Relaxed structures from a DFT study of Al substituting for Cu at the metastable form of the Σ5 (310)[001] symmetric tilt grain boundary in θ-CuAl2

They can include metastable forms and reference structures, such as a clean host or a free molecule. Learned potentials proposed many of the starting structures, and made any amorphous part.

A periodic cell (112 Al and 56 Cu atoms), relaxed in r2SCAN with the first 24 atoms held:
168
Lattice="9.5995 0 0 -2.3999 9.4891 0 0 0 26.8257" pbc="T T T"
Al 3.6 2.923 0.104
Al 8.4 2.923 0.104
Al -1.199 8.609 0.603
Al 3.6 8.609 0.603
Al 1.2 2.203 1.254
Al 6 2.203 1.254
Cu 0.021 4.552 1.333
Cu 2.38 4.552 1.333
Cu 4.82 4.552 1.333
Cu 7.179 4.552 1.333
Al 3.6 0.436 1.421
Al 8.4 0.436 1.421
Al 1.2 6.786 1.358
Al 6 6.786 1.358
Al 1.2 6.831 25.486
Al 6 6.831 25.486
Al 1.2 3.562 25.773
Al 6 3.562 25.773
Cu 0.025 1.041 26.032
Cu 2.376 1.041 26.032
Cu 4.824 1.041 26.032
Cu 7.175 1.041 26.032
Al -1.199 5.928 26.422
Al 3.6 5.928 26.422
Al 3.588 2.86 2.874
Al 8.388 2.86 2.874
Al -1.202 6.094 2.89
Al 3.597 6.094 2.89
Cu -0.005 8.315 2.973
Cu 2.395 8.309 2.977
Cu 4.795 8.315 2.973
Cu 7.194 8.309 2.977
Al 1.186 0.971 3.524
Al 5.986 0.971 3.524
Al 1.19 4.265 3.552
Al 5.989 4.265 3.552
Al 1.184 6.718 4.636
Al 5.984 6.718 4.636
Al 3.586 0.323 4.714
Al 8.386 0.323 4.714
Cu -0.023 2.594 5.055
Cu 2.382 2.589 5.056
Cu 4.777 2.594 5.055
Cu 7.181 2.589 5.056
Al -1.221 4.84 5.299
Al 3.578 4.84 5.299
Al -1.214 8.021 5.28
Al 3.586 8.021 5.28
Al 1.168 0.928 6.546
Al 5.968 0.928 6.546
Al 1.174 4.17 6.662
Al 5.973 4.17 6.662
Cu -0.028 6.399 6.903
Cu 2.371 6.404 6.9
Cu 4.771 6.399 6.903
Cu 7.17 6.404 6.9
Al 1.165 8.635 7.134
Al 5.965 8.635 7.134
Al 3.57 2.353 7.275
Al 8.37 2.353 7.276
Al 3.561 4.764 8.49
Al 8.361 4.764 8.49
Al -1.236 7.982 8.475
Al 3.563 7.982 8.476
Cu -0.044 0.7 8.77
Cu 2.367 0.703 8.767
Cu 4.755 0.7 8.769
Cu 7.167 0.703 8.767
Al 1.16 2.95 9.053
Al 5.959 2.95 9.053
Al 1.164 6.109 9.155
Al 5.964 6.109 9.155
Al 1.162 8.538 10.347
Al 5.961 8.538 10.348
Al 3.555 2.196 10.457
Al 8.355 2.196 10.457
Cu -0.052 4.464 10.752
Cu 2.362 4.461 10.752
Cu 4.747 4.464 10.752
Cu 7.162 4.461 10.752
Al -1.239 6.783 10.838
Al 3.561 6.783 10.838
Al 1.161 0.346 10.93
Al 5.961 0.346 10.93
Al 1.145 2.663 12.077
Al 5.945 2.663 12.077
Al 1.158 5.9 12.381
Al 5.958 5.899 12.382
Cu -0.013 8.454 12.617
Cu 2.337 8.457 12.622
Cu 4.787 8.453 12.617
Cu 7.137 8.456 12.621
Al 3.547 3.575 13.005
Al 8.347 3.575 13.005
Al -1.24 6.58 13.524
Al 3.56 6.579 13.525
Al 3.569 0.891 14.017
Al 8.368 0.891 14.017
Cu -0.02 4.942 14.746
Cu 2.34 4.946 14.75
Cu 4.78 4.942 14.745
Cu 7.139 4.947 14.75
Al 1.158 7.297 14.669
Al 5.958 7.297 14.669
Al 1.165 2.708 14.773
Al 5.965 2.708 14.773
Al -1.235 9.063 14.833
Al 3.564 9.063 14.834
Al 3.565 3.402 16.309
Al 8.365 3.402 16.309
Al -1.227 6.638 16.289
Al 3.573 6.637 16.289
Cu -0.03 1.185 16.391
Cu 2.37 1.18 16.387
Cu 4.77 1.185 16.392
Cu 7.17 1.18 16.387
Al 1.175 8.524 16.941
Al 5.974 8.524 16.941
Al 1.168 5.231 16.967
Al 5.968 5.231 16.967
Al 1.179 2.777 18.052
Al 5.979 2.777 18.052
Al -1.226 9.171 18.129
Al 3.574 9.171 18.129
Cu -0.021 6.905 18.473
Cu 2.383 6.9 18.47
Cu 4.779 6.905 18.473
Cu 7.183 6.9 18.47
Al 3.579 1.472 18.694
Al 8.379 1.472 18.694
Al 3.587 4.654 18.713
Al 8.386 4.654 18.713
Al 1.194 8.566 19.961
Al 5.993 8.566 19.961
Al 1.185 5.32 20.075
Al 5.985 5.32 20.075
Cu -0.008 3.088 20.315
Cu 2.392 3.095 20.318
Cu 4.792 3.088 20.315
Cu 7.191 3.095 20.318
Al 1.199 0.858 20.546
Al 5.999 0.858 20.546
Al -1.208 7.141 20.691
Al 3.591 7.141 20.691
Al 3.597 1.508 21.887
Al 8.396 1.508 21.887
Al 3.602 4.729 21.905
Al 8.402 4.729 21.905
Cu -0.006 8.789 22.181
Cu 2.406 8.792 22.184
Cu 4.793 8.789 22.181
Cu 7.206 8.792 22.184
Al 1.201 6.542 22.464
Al 6 6.542 22.464
Al 1.198 3.383 22.571
Al 5.998 3.383 22.571
Al 1.201 0.951 23.761
Al 6.001 0.951 23.761
Al -1.196 7.297 23.87
Al 3.604 7.297 23.87
Al 3.603 2.711 24.243
Al 8.403 2.711 24.243
Cu -0.004 5.03 24.17
Cu 2.41 5.029 24.169
Cu 4.796 5.03 24.171
Cu 7.21 5.029 24.169
Al 1.199 9.152 24.342
Al 5.999 9.152 24.342

A slab (113 Al and 55 Cu atoms), relaxed in r2SCAN with the first 24 atoms held:
168
Lattice="9.5995 0 0 -2.3999 9.4891 0 0 0 39.15" pbc="T T F"
Al 1.202 6.825 18.48
Al 6.001 6.825 18.48
Al 1.202 3.579 18.765
Al 6.001 3.579 18.765
Cu 0.028 1.049 19.015
Cu 2.376 1.049 19.015
Cu 4.827 1.049 19.015
Cu 7.175 1.049 19.015
Al -1.198 5.928 19.406
Al 3.602 5.928 19.406
Al 3.602 2.924 19.927
Al 8.401 2.924 19.927
Al -1.198 8.62 20.423
Al 3.602 8.62 20.423
Al 1.202 2.212 21.069
Al 6.001 2.212 21.069
Al 3.602 0.432 21.234
Al 8.401 0.432 21.234
Cu 0.023 4.559 21.152
Cu 2.381 4.559 21.152
Cu 4.822 4.559 21.152
Cu 7.181 4.559 21.152
Al 1.202 6.794 21.172
Al 6.001 6.794 21.172
Al -1.209 6.899 6.513
Al 3.591 6.898 6.512
Al 1.19 7.234 7.511
Al 5.989 7.234 7.51
Cu -0.009 5.017 7.654
Cu 2.391 5.017 7.651
Cu 4.791 5.017 7.654
Cu 7.191 5.018 7.651
Al 1.19 2.914 8.122
Al 5.99 2.913 8.121
Al -1.197 9.001 8.101
Al 3.602 9.001 8.099
Al 3.591 3.435 9.231
Al 8.39 3.436 9.232
Al -1.208 6.541 9.286
Al 3.592 6.541 9.285
Cu -0.003 1.217 9.485
Cu 2.391 1.22 9.486
Cu 4.796 1.217 9.485
Cu 7.191 1.22 9.485
Al 1.193 8.524 9.841
Al 5.993 8.524 9.841
Al 1.194 5.286 9.906
Al 5.994 5.285 9.906
Al 1.192 2.85 11.063
Al 5.992 2.849 11.062
Al -1.209 9.165 11.144
Al 3.591 9.165 11.142
Cu -0.006 6.92 11.446
Cu 2.394 6.92 11.447
Cu 4.794 6.92 11.445
Cu 7.194 6.92 11.448
Al 3.596 4.653 11.648
Al 8.396 4.653 11.648
Al 3.595 1.51 11.716
Al 8.395 1.511 11.716
Al 1.194 8.575 12.939
Al 5.994 8.575 12.939
Al 1.191 5.344 13.037
Al 5.99 5.344 13.038
Cu -0.005 3.114 13.313
Cu 2.39 3.115 13.31
Cu 4.795 3.114 13.312
Cu 7.189 3.115 13.31
Al 1.195 0.873 13.553
Al 5.994 0.873 13.551
Al -1.201 7.141 13.666
Al 3.598 7.142 13.665
Al 3.59 1.519 14.884
Al 8.389 1.52 14.884
Al 3.596 4.736 14.897
Al 8.395 4.736 14.898
Cu -0.009 8.79 15.168
Cu 2.403 8.79 15.166
Cu 4.79 8.79 15.168
Cu 7.203 8.79 15.167
Al 1.2 6.548 15.449
Al 5.999 6.548 15.451
Al 1.2 3.382 15.56
Al 5.999 3.382 15.561
Al 1.201 0.957 16.745
Al 6 0.956 16.746
Al -1.202 7.305 16.875
Al 3.597 7.305 16.875
Cu -0.005 5.032 17.147
Cu 2.408 5.032 17.148
Cu 4.795 5.032 17.146
Cu 7.208 5.032 17.149
Al 3.607 2.718 17.241
Al 8.404 2.717 17.242
Al 1.201 9.153 17.331
Al 6 9.153 17.331
Al 3.599 2.856 22.686
Al 8.402 2.857 22.684
Al -1.195 6.096 22.71
Al 3.604 6.097 22.708
Cu 0 8.315 22.799
Cu 2.4 8.313 22.797
Cu 4.8 8.313 22.797
Cu 7.201 8.313 22.799
Al 1.199 0.981 23.33
Al 5.995 0.979 23.33
Al 1.196 4.267 23.368
Al 5.996 4.266 23.365
Al 3.599 0.327 24.543
Al 8.398 0.33 24.537
Al 1.197 6.725 24.464
Al 5.999 6.723 24.461
Cu -0.005 2.592 24.872
Cu 2.398 2.593 24.873
Cu 4.796 2.593 24.873
Cu 7.197 2.594 24.866
Al -1.208 4.848 25.121
Al 3.59 4.846 25.12
Al -1.205 8.043 25.109
Al 3.597 8.041 25.103
Al 1.205 0.942 26.39
Al 6.003 0.938 26.38
Al 1.193 4.169 26.49
Al 5.993 4.171 26.486
Cu -0.007 6.423 26.721
Cu 2.393 6.425 26.723
Cu 4.791 6.421 26.713
Cu 7.192 6.422 26.722
Al 1.191 8.654 26.965
Al 6.002 8.652 26.96
Al 3.597 2.337 27.09
Al 8.402 2.339 27.085
Al 3.587 4.772 28.258
Al 8.389 4.771 28.265
Al -1.197 7.95 28.374
Al 3.6 7.964 28.361
Cu 0.007 0.695 28.619
Cu 2.4 0.695 28.634
Cu 4.803 0.7 28.607
Cu 7.206 0.704 28.593
Al 1.189 2.946 28.878
Al 6.004 2.944 28.873
Al 1.184 6.139 28.966
Al 5.995 6.124 28.961
Al 3.606 2.298 30.145
Al 5.974 8.555 30.149
Al 8.394 2.262 30.174
Al 1.24 8.572 30.178
Cu -0.022 4.488 30.513
Cu 2.394 4.508 30.513
Cu 4.79 4.499 30.5
Cu 7.193 4.49 30.524
Al 5.999 0.356 30.843
Al -1.224 6.726 30.802
Al 3.59 6.741 30.769
Al 1.174 0.35 30.876
Al 1.173 6.114 31.924
Al 1.185 2.804 32.007
Al 5.967 2.771 31.992
Al 5.974 6.122 31.972
Cu 4.773 8.243 32.393
Cu 7.176 8.25 32.37
Cu 0.036 8.252 32.367
Al 3.378 1.048 32.534
Al 8.34 0.918 32.561
Al 8.372 3.62 32.629
Al 3.593 3.727 32.627
Al 2.429 8.279 32.84

A slab (113 Al and 55 Cu atoms), relaxed in r2SCAN with the first 24 atoms held:
168
Lattice="9.5995 0 0 -2.3999 9.4891 0 0 0 39.15" pbc="T T F"
Al 1.202 6.825 18.48
Al 6.001 6.825 18.48
Al 1.202 3.579 18.765
Al 6.001 3.579 18.765
Cu 0.028 1.049 19.015
Cu 2.376 1.049 19.015
Cu 4.827 1.049 19.015
Cu 7.175 1.049 19.015
Al -1.198 5.928 19.406
Al 3.602 5.928 19.406
Al 3.602 2.924 19.927
Al 8.401 2.924 19.927
Al -1.198 8.62 20.423
Al 3.602 8.62 20.423
Al 1.202 2.212 21.069
Al 6.001 2.212 21.069
Al 3.602 0.432 21.234
Al 8.401 0.432 21.234
Cu 0.023 4.559 21.152
Cu 2.381 4.559 21.152
Cu 4.822 4.559 21.152
Cu 7.181 4.559 21.152
Al 1.202 6.794 21.172
Al 6.001 6.794 21.172
Al -1.235 6.875 6.5
Al 3.515 7.06 6.454
Al 4.763 4.852 7.194
Al 1.145 7.216 7.515
Al 5.971 7.268 7.457
Cu -0.024 4.997 7.637
Cu 2.412 5.027 7.621
Cu 7.136 4.99 7.628
Al 6.042 2.81 8.138
Al 1.208 2.919 8.127
Al -1.188 8.979 8.105
Al 3.602 9.03 8.149
Al 8.394 3.435 9.232
Al 3.597 6.532 9.243
Al 3.609 3.429 9.255
Al -1.233 6.502 9.273
Cu 0.01 1.206 9.481
Cu 2.4 1.211 9.481
Cu 4.796 1.217 9.521
Cu 7.218 1.197 9.53
Al 1.201 8.512 9.826
Al 6.007 8.497 9.82
Al 1.203 5.285 9.879
Al 5.96 5.264 9.862
Al 1.204 2.85 11.058
Al 6 2.849 11.075
Al -1.198 9.149 11.135
Al 3.6 9.153 11.159
Cu -0.007 6.906 11.43
Cu 2.395 6.909 11.427
Cu 4.793 6.9 11.414
Cu 7.191 6.899 11.433
Al 3.603 4.643 11.65
Al 8.386 4.638 11.64
Al 3.595 1.508 11.732
Al 8.415 1.503 11.734
Al 5.998 8.549 12.934
Al 1.194 8.556 12.934
Al 1.19 5.344 13.031
Al 5.993 5.339 13.038
Cu -0.002 3.115 13.306
Cu 2.394 3.116 13.312
Cu 4.799 3.112 13.323
Cu 7.193 3.112 13.323
Al 1.197 0.871 13.549
Al 5.997 0.872 13.556
Al 3.596 7.138 13.649
Al -1.202 7.134 13.653
Al 3.59 1.517 14.889
Al 8.395 1.516 14.889
Al 3.599 4.738 14.898
Al 8.396 4.736 14.899
Cu -0.009 8.784 15.163
Cu 2.403 8.785 15.162
Cu 4.791 8.785 15.159
Cu 7.205 8.785 15.162
Al 6 6.543 15.447
Al 1.202 6.546 15.451
Al 1.202 3.383 15.558
Al 6.001 3.383 15.568
Al 1.201 0.955 16.742
Al 5.999 0.953 16.745
Al -1.2 7.3 16.868
Al 3.598 7.3 16.868
Cu -0.004 5.029 17.146
Cu 2.409 5.031 17.149
Cu 4.796 5.033 17.149
Al 3.607 2.716 17.244
Al 8.404 2.716 17.244
Cu 7.21 5.033 17.153
Al 1.201 9.153 17.328
Al 5.999 9.156 17.326
Al 3.602 2.856 22.685
Al 8.402 2.856 22.685
Al -1.196 6.096 22.71
Al 3.604 6.096 22.711
Cu 0.002 8.314 22.8
Cu 2.402 8.314 22.799
Cu 4.802 8.314 22.801
Cu 7.202 8.314 22.799
Al 1.2 0.98 23.332
Al 6 0.98 23.332
Al 1.198 4.27 23.367
Al 5.998 4.269 23.367
Al 3.601 0.33 24.541
Al 8.401 0.33 24.541
Al 1.203 6.723 24.467
Al 6.002 6.723 24.468
Cu 0 2.596 24.871
Cu 2.401 2.597 24.87
Cu 4.8 2.595 24.871
Cu 7.201 2.597 24.871
Al -1.203 4.852 25.12
Al 3.598 4.852 25.12
Al -1.2 8.04 25.106
Al 3.6 8.04 25.106
Al 1.204 0.941 26.384
Al 6.004 0.94 26.385
Al 1.199 4.174 26.489
Al 5.999 4.174 26.49
Cu -0.001 6.424 26.725
Cu 2.401 6.426 26.729
Cu 4.799 6.424 26.726
Cu 7.2 6.426 26.729
Al 1.199 8.657 26.97
Al 5.998 8.657 26.97
Al 3.602 2.339 27.086
Al 8.402 2.339 27.086
Al -1.199 4.766 28.265
Al 3.601 4.766 28.265
Al -1.195 7.962 28.381
Al 3.605 7.962 28.381
Cu 0.006 0.706 28.609
Cu 2.4 0.707 28.609
Cu 4.806 0.706 28.609
Cu 7.199 0.707 28.609
Al 1.2 2.945 28.882
Al 5.999 2.945 28.883
Al 1.198 6.12 28.973
Al 5.998 6.12 28.972
Al 1.205 8.572 30.135
Al 6.004 8.572 30.134
Al 3.6 2.263 30.181
Al 8.4 2.263 30.181
Cu -0.005 4.49 30.517
Cu 2.405 4.49 30.517
Cu 4.795 4.49 30.516
Cu 7.205 4.49 30.517
Al -1.2 6.724 30.803
Al 3.599 6.724 30.803
Al 1.202 0.365 30.869
Al 6.002 0.365 30.87
Al 1.204 2.789 32.013
Al 6.003 2.789 32.014
Al 1.2 6.123 31.969
Al 6 6.124 31.967
Cu 0.011 8.258 32.361
Cu 2.39 8.257 32.362
Cu 4.811 8.258 32.362
Cu 7.191 8.257 32.362
Al 3.604 0.939 32.571
Al 8.404 0.938 32.57
Al 3.603 3.659 32.633
Al 8.403 3.658 32.633

A slab (113 Al and 55 Cu atoms), relaxed in r2SCAN with the first 24 atoms held:
168
Lattice="9.5995 0 0 -2.3999 9.4891 0 0 0 39.15" pbc="T T F"
Al 1.202 6.825 18.48
Al 6.001 6.825 18.48
Al 1.202 3.579 18.765
Al 6.001 3.579 18.765
Cu 0.028 1.049 19.015
Cu 2.376 1.049 19.015
Cu 4.827 1.049 19.015
Cu 7.175 1.049 19.015
Al -1.198 5.928 19.406
Al 3.602 5.928 19.406
Al 3.602 2.924 19.927
Al 8.401 2.924 19.927
Al -1.198 8.62 20.423
Al 3.602 8.62 20.423
Al 1.202 2.212 21.069
Al 6.001 2.212 21.069
Al 3.602 0.432 21.234
Al 8.401 0.432 21.234
Cu 0.023 4.559 21.152
Cu 2.381 4.559 21.152
Cu 4.822 4.559 21.152
Cu 7.181 4.559 21.152
Al 1.202 6.794 21.172
Al 6.001 6.794 21.172
Al -1.231 6.874 6.501
Al 3.519 7.059 6.453
Al 4.767 4.852 7.194
Al 1.15 7.217 7.515
Al 5.976 7.269 7.456
Cu -0.021 4.998 7.638
Cu 2.415 5.026 7.622
Cu 7.139 4.99 7.63
Al 6.045 2.809 8.136
Al 1.21 2.919 8.128
Al -1.184 8.98 8.105
Al 3.6 9.03 8.147
Al 8.396 3.435 9.234
Al 3.599 6.534 9.243
Al 3.612 3.43 9.255
Al -1.231 6.504 9.273
Cu 0.011 1.205 9.482
Cu 2.401 1.212 9.482
Cu 4.798 1.218 9.522
Cu 7.219 1.196 9.529
Al 1.202 8.512 9.828
Al 6.007 8.496 9.819
Al 1.205 5.286 9.88
Al 5.962 5.265 9.861
Al 1.205 2.85 11.058
Al 6.002 2.85 11.076
Al -1.198 9.149 11.135
Al 3.6 9.153 11.158
Cu -0.006 6.906 11.43
Cu 2.396 6.91 11.428
Cu 4.794 6.9 11.413
Cu 7.191 6.899 11.433
Al 3.604 4.643 11.649
Al 8.386 4.638 11.641
Al 3.595 1.508 11.733
Al 8.415 1.503 11.734
Al 5.998 8.549 12.934
Al 1.194 8.556 12.934
Al 1.191 5.344 13.032
Al 5.993 5.339 13.038
Cu -0.002 3.115 13.306
Cu 2.394 3.116 13.312
Cu 4.799 3.112 13.323
Cu 7.193 3.112 13.323
Al 1.197 0.871 13.549
Al 5.997 0.872 13.556
Al 3.597 7.138 13.649
Al -1.201 7.134 13.653
Al 3.59 1.517 14.889
Al 8.395 1.516 14.889
Al 3.6 4.738 14.898
Al 8.397 4.736 14.899
Cu -0.008 8.784 15.163
Cu 2.403 8.785 15.162
Cu 4.792 8.785 15.159
Cu 7.205 8.784 15.162
Al 6 6.543 15.447
Al 1.202 6.546 15.451
Al 1.203 3.383 15.558
Al 6.001 3.383 15.568
Al 1.201 0.955 16.742
Al 5.999 0.953 16.745
Al -1.2 7.3 16.868
Al 3.598 7.3 16.868
Cu -0.004 5.029 17.146
Cu 2.409 5.031 17.149
Cu 4.796 5.033 17.149
Al 3.607 2.716 17.244
Al 8.404 2.716 17.244
Cu 7.21 5.033 17.154
Al 1.201 9.153 17.328
Al 5.999 9.155 17.326
Al 3.602 2.856 22.685
Al 8.402 2.856 22.685
Al -1.196 6.096 22.71
Al 3.604 6.096 22.711
Cu 0.002 8.314 22.799
Cu 2.402 8.314 22.798
Cu 4.802 8.314 22.801
Cu 7.202 8.314 22.799
Al 1.2 0.98 23.332
Al 6 0.98 23.332
Al 1.198 4.27 23.367
Al 5.998 4.269 23.367
Al 3.601 0.33 24.541
Al 8.401 0.33 24.541
Al 1.203 6.723 24.467
Al 6.002 6.723 24.467
Cu 0 2.596 24.871
Cu 2.401 2.597 24.87
Cu 4.8 2.595 24.871
Cu 7.201 2.597 24.871
Al -1.203 4.852 25.12
Al 3.598 4.851 25.12
Al -1.2 8.04 25.106
Al 3.6 8.04 25.106
Al 1.204 0.941 26.384
Al 6.004 0.94 26.385
Al 1.199 4.174 26.489
Al 5.999 4.174 26.49
Cu -0.001 6.424 26.725
Cu 2.401 6.426 26.729
Cu 4.799 6.424 26.726
Cu 7.2 6.426 26.729
Al 1.198 8.657 26.97
Al 5.998 8.657 26.97
Al 3.602 2.339 27.086
Al 8.402 2.339 27.086
Al -1.199 4.766 28.265
Al 3.601 4.766 28.265
Al -1.195 7.962 28.381
Al 3.605 7.962 28.381
Cu 0.006 0.706 28.609
Cu 2.4 0.707 28.609
Cu 4.806 0.706 28.609
Cu 7.199 0.707 28.609
Al 1.2 2.945 28.882
Al 5.999 2.945 28.883
Al 1.198 6.12 28.973
Al 5.998 6.12 28.972
Al 1.205 8.572 30.135
Al 6.004 8.572 30.134
Al 3.6 2.263 30.181
Al 8.4 2.263 30.181
Cu -0.005 4.49 30.516
Cu 2.405 4.49 30.517
Cu 4.795 4.49 30.516
Cu 7.205 4.49 30.517
Al -1.2 6.724 30.802
Al 3.599 6.724 30.803
Al 1.202 0.365 30.869
Al 6.002 0.365 30.87
Al 1.204 2.79 32.013
Al 6.003 2.789 32.014
Al 1.2 6.123 31.969
Al 6 6.124 31.967
Cu 0.012 8.259 32.361
Cu 2.391 8.257 32.362
Cu 4.811 8.258 32.362
Cu 7.191 8.257 32.362
Al 3.605 0.939 32.571
Al 8.404 0.938 32.57
Al 3.603 3.659 32.633
Al 8.403 3.658 32.632

A slab (112 Al and 56 Cu atoms), relaxed in r2SCAN with the first 24 atoms held:
168
Lattice="9.5995 0 0 -2.3999 9.4891 0 0 0 39.15" pbc="T T F"
Al 1.202 6.825 18.48
Al 6.001 6.825 18.48
Al 1.202 3.579 18.765
Al 6.001 3.579 18.765
Cu 0.028 1.049 19.015
Cu 2.376 1.049 19.015
Cu 4.827 1.049 19.015
Cu 7.175 1.049 19.015
Al -1.198 5.928 19.406
Al 3.602 5.928 19.406
Al 3.602 2.924 19.927
Al 8.401 2.924 19.927
Al -1.198 8.62 20.423
Al 3.602 8.62 20.423
Al 1.202 2.212 21.069
Al 6.001 2.212 21.069
Al 3.602 0.432 21.234
Al 8.401 0.432 21.234
Cu 0.023 4.559 21.152
Cu 2.381 4.559 21.152
Cu 4.822 4.559 21.152
Cu 7.181 4.559 21.152
Al 1.202 6.794 21.172
Al 6.001 6.794 21.172
Al 3.475 7.063 6.482
Al -1.533 6.909 6.608
Al 4.734 4.862 7.19
Al 1.02 7.199 7.426
Cu -0.091 5.009 7.64
Cu 2.363 5.033 7.629
Cu 7.088 4.944 7.673
Cu 5.727 7.112 7.717
Al 6.024 2.778 8.106
Al 1.184 2.933 8.142
Al -1.148 9.006 8.103
Al 3.766 9.039 8.11
Al 3.607 3.417 9.244
Al 3.577 6.529 9.242
Al 8.372 3.431 9.251
Al -1.266 6.51 9.292
Cu 0.026 1.204 9.492
Cu 2.417 1.214 9.48
Cu 4.82 1.183 9.496
Cu 7.241 1.203 9.544
Al 1.225 8.495 9.778
Al 6.04 8.488 9.798
Al 5.934 5.244 9.885
Al 1.175 5.269 9.89
Al 1.221 2.843 11.066
Al 6.005 2.83 11.078
Al -1.183 9.15 11.136
Al 3.609 9.155 11.158
Cu -0.003 6.914 11.427
Cu 2.395 6.912 11.416
Cu 4.791 6.907 11.419
Cu 7.188 6.904 11.446
Al 3.609 4.639 11.642
Al 8.387 4.649 11.65
Al 3.61 1.5 11.721
Al 8.428 1.506 11.74
Al 1.196 8.564 12.927
Al 5.998 8.556 12.933
Al 1.199 5.345 13.023
Al 5.991 5.338 13.038
Cu 0.005 3.118 13.307
Cu 2.401 3.114 13.317
Cu 4.804 3.111 13.321
Cu 7.198 3.114 13.326
Al 1.202 0.869 13.55
Al 6.002 0.87 13.553
Al -1.2 7.135 13.657
Al 3.595 7.136 13.653
Al 3.597 1.513 14.884
Al 8.401 1.515 14.887
Al 3.599 4.733 14.9
Al 8.397 4.735 14.902
Cu -0.007 8.785 15.164
Cu 2.404 8.784 15.162
Cu 4.793 8.784 15.16
Cu 7.206 8.784 15.167
Al 1.205 6.544 15.445
Al 6.001 6.543 15.447
Al 1.2 3.38 15.561
Al 6.002 3.381 15.57
Al 1.2 0.955 16.743
Al 6 0.952 16.744
Al -1.198 7.303 16.873
Al 3.598 7.306 16.874
Cu -0.004 5.03 17.145
Cu 2.409 5.032 17.149
Cu 4.795 5.033 17.149
Al 3.606 2.714 17.243
Al 8.402 2.715 17.242
Cu 7.208 5.034 17.155
Al 1.202 9.151 17.328
Al 5.999 9.155 17.328
Al 3.602 2.856 22.685
Al 8.402 2.855 22.685
Al -1.196 6.096 22.71
Al 3.605 6.096 22.71
Cu 0.002 8.314 22.8
Cu 2.402 8.313 22.799
Cu 4.802 8.314 22.8
Cu 7.202 8.314 22.799
Al 1.2 0.98 23.332
Al 6 0.98 23.332
Al 1.199 4.269 23.367
Al 5.999 4.268 23.367
Al 3.601 0.33 24.541
Al 8.401 0.33 24.541
Al 1.203 6.723 24.465
Al 6.002 6.722 24.465
Cu 0 2.595 24.871
Cu 2.402 2.596 24.87
Cu 4.8 2.595 24.871
Cu 7.201 2.596 24.871
Al -1.202 4.851 25.119
Al 3.598 4.851 25.119
Al -1.199 8.04 25.105
Al 3.6 8.041 25.106
Al 1.206 0.941 26.384
Al 6.005 0.94 26.384
Al 1.2 4.174 26.488
Al 5.999 4.174 26.489
Cu 0 6.424 26.724
Cu 2.401 6.426 26.727
Cu 4.8 6.424 26.724
Cu 7.201 6.426 26.727
Al 1.2 8.657 26.969
Al 5.999 8.657 26.97
Al 3.603 2.339 27.085
Al 8.403 2.339 27.086
Al -1.198 4.766 28.263
Al 3.602 4.765 28.263
Al -1.194 7.962 28.379
Al 3.606 7.962 28.379
Cu 0.008 0.706 28.608
Cu 2.401 0.706 28.608
Cu 4.807 0.706 28.608
Cu 7.201 0.706 28.609
Al 1.201 2.944 28.88
Al 6.001 2.944 28.881
Al 1.199 6.12 28.971
Al 5.999 6.12 28.971
Al 1.208 8.571 30.133
Al 6.007 8.571 30.133
Al 3.602 2.264 30.179
Al 8.402 2.264 30.178
Cu -0.003 4.491 30.514
Cu 2.407 4.491 30.514
Cu 4.796 4.491 30.515
Cu 7.207 4.491 30.514
Al -1.198 6.724 30.801
Al 3.601 6.724 30.801
Al 1.205 0.365 30.867
Al 6.005 0.365 30.868
Al 1.205 2.789 32.01
Al 6.005 2.79 32.011
Al 1.203 6.123 31.966
Al 6.003 6.124 31.965
Cu 0.015 8.259 32.36
Cu 2.394 8.257 32.361
Cu 4.814 8.259 32.36
Cu 7.194 8.257 32.36
Al 3.61 0.939 32.568
Al 8.409 0.939 32.566
Al 3.604 3.659 32.63
Al 8.405 3.659 32.63
